Relaxed crystal structures

MgAu2Al (Fm-3m), relaxed in r2SCAN:
{"group": "Fm-3m", "cell": {"a": 6.435}, "sites": [["Au", "8c", 0.25, 0.25, 0.25], ["Mg", "4a", 0, 0, 0], ["Al", "4b", 0.5, 0.5, 0.5]]}

AuZn (P213), relaxed in r2SCAN:
{"group": "P2_13", "cell": {"a": 5.026}, "sites": [["Au", "4a", 0.8482, 0.8482, 0.8482], ["Zn", "4a", 0.1538, 0.1538, 0.1538]]}

AuAl (Cmcm), relaxed in r2SCAN:
{"group": "Cmcm", "cell": {"a": 3.178, "b": 10.281, "c": 4.12}, "sites": [["Au", "4c", 0, 0.0956, 0.25], ["Al", "4c", 0, 0.3454, 0.25]]}

AuBe (Cmcm), relaxed in r2SCAN:
{"group": "Cmcm", "cell": {"a": 2.862, "b": 9.196, "c": 3.892}, "sites": [["Au", "4c", 0, 0.1483, 0.25], ["Be", "4c", 0, 0.4273, 0.25]]}

MgAu4Al3 (R3), relaxed in r2SCAN:
{"group": "R3", "cell": {"a": 7.204, "c": 8.916}, "sites": [["Au", "3a", 0, 0, 0.838], ["Au", "9b", 0.2735, 0.0532, 0.4041], ["Mg", "3a", 0, 0, 0.1652], ["Al", "9b", 0.7269, 0.9603, 0.6266]]}

AuAl (I41/amd), relaxed in r2SCAN:
{"group": "I4_1/amd", "origin": 1, "cell": {"a": 4.403, "c": 43.013}, "sites": [["Al", "4a", 0, 0, 0], ["Al", "4b", 0, 0, 0.5], ["Al", "8e", 0, 0, 0.0668], ["Al", "8e", 0, 0, 0.4331], ["Au", "8e", 0, 0, 0.2177], ["Au", "8e", 0, 0, 0.1467], ["Au", "8e", 0, 0, 0.3485]]}
